Relaxed crystal structures

Pb2Bi (I4/mmm), relaxed in r2SCAN:
{"group": "I4/mmm", "cell": {"a": 3.542, "c": 15.009}, "sites": [["Pb", "4e", 0, 0, 0.3326], ["Bi", "2a", 0, 0, 0]]}

Bi (Fm-3m), relaxed in r2SCAN:
{"group": "Fm-3m", "cell": {"a": 5.003}, "sites": [["Bi", "4a", 0, 0, 0]]}

HgPb2 (I4/mmm), relaxed in r2SCAN:
{"group": "I4/mmm", "cell": {"a": 3.562, "c": 13.654}, "sites": [["Pb", "4e", 0, 0, 0.3385], ["Hg", "2a", 0, 0, 0]]}

HfNb2 (I4/mmm), relaxed in r2SCAN:
{"group": "I4/mmm", "cell": {"a": 3.374, "c": 10.237}, "sites": [["Nb", "4e", 0, 0, 0.3184], ["Hf", "2a", 0, 0, 0]]}

Zr2Tc (I4/mmm), relaxed in r2SCAN:
{"group": "I4/mmm", "cell": {"a": 3.322, "c": 10.766}, "sites": [["Zr", "4e", 0, 0, 0.3543], ["Tc", "2a", 0, 0, 0]]}

Zr2Hg (I4/mmm), relaxed in PBEsol:
{"group": "I4/mmm", "cell": {"a": 3.325, "c": 11.778}, "sites": [["Zr", "4e", 0, 0, 0.3365], ["Hg", "2a", 0, 0, 0]]}
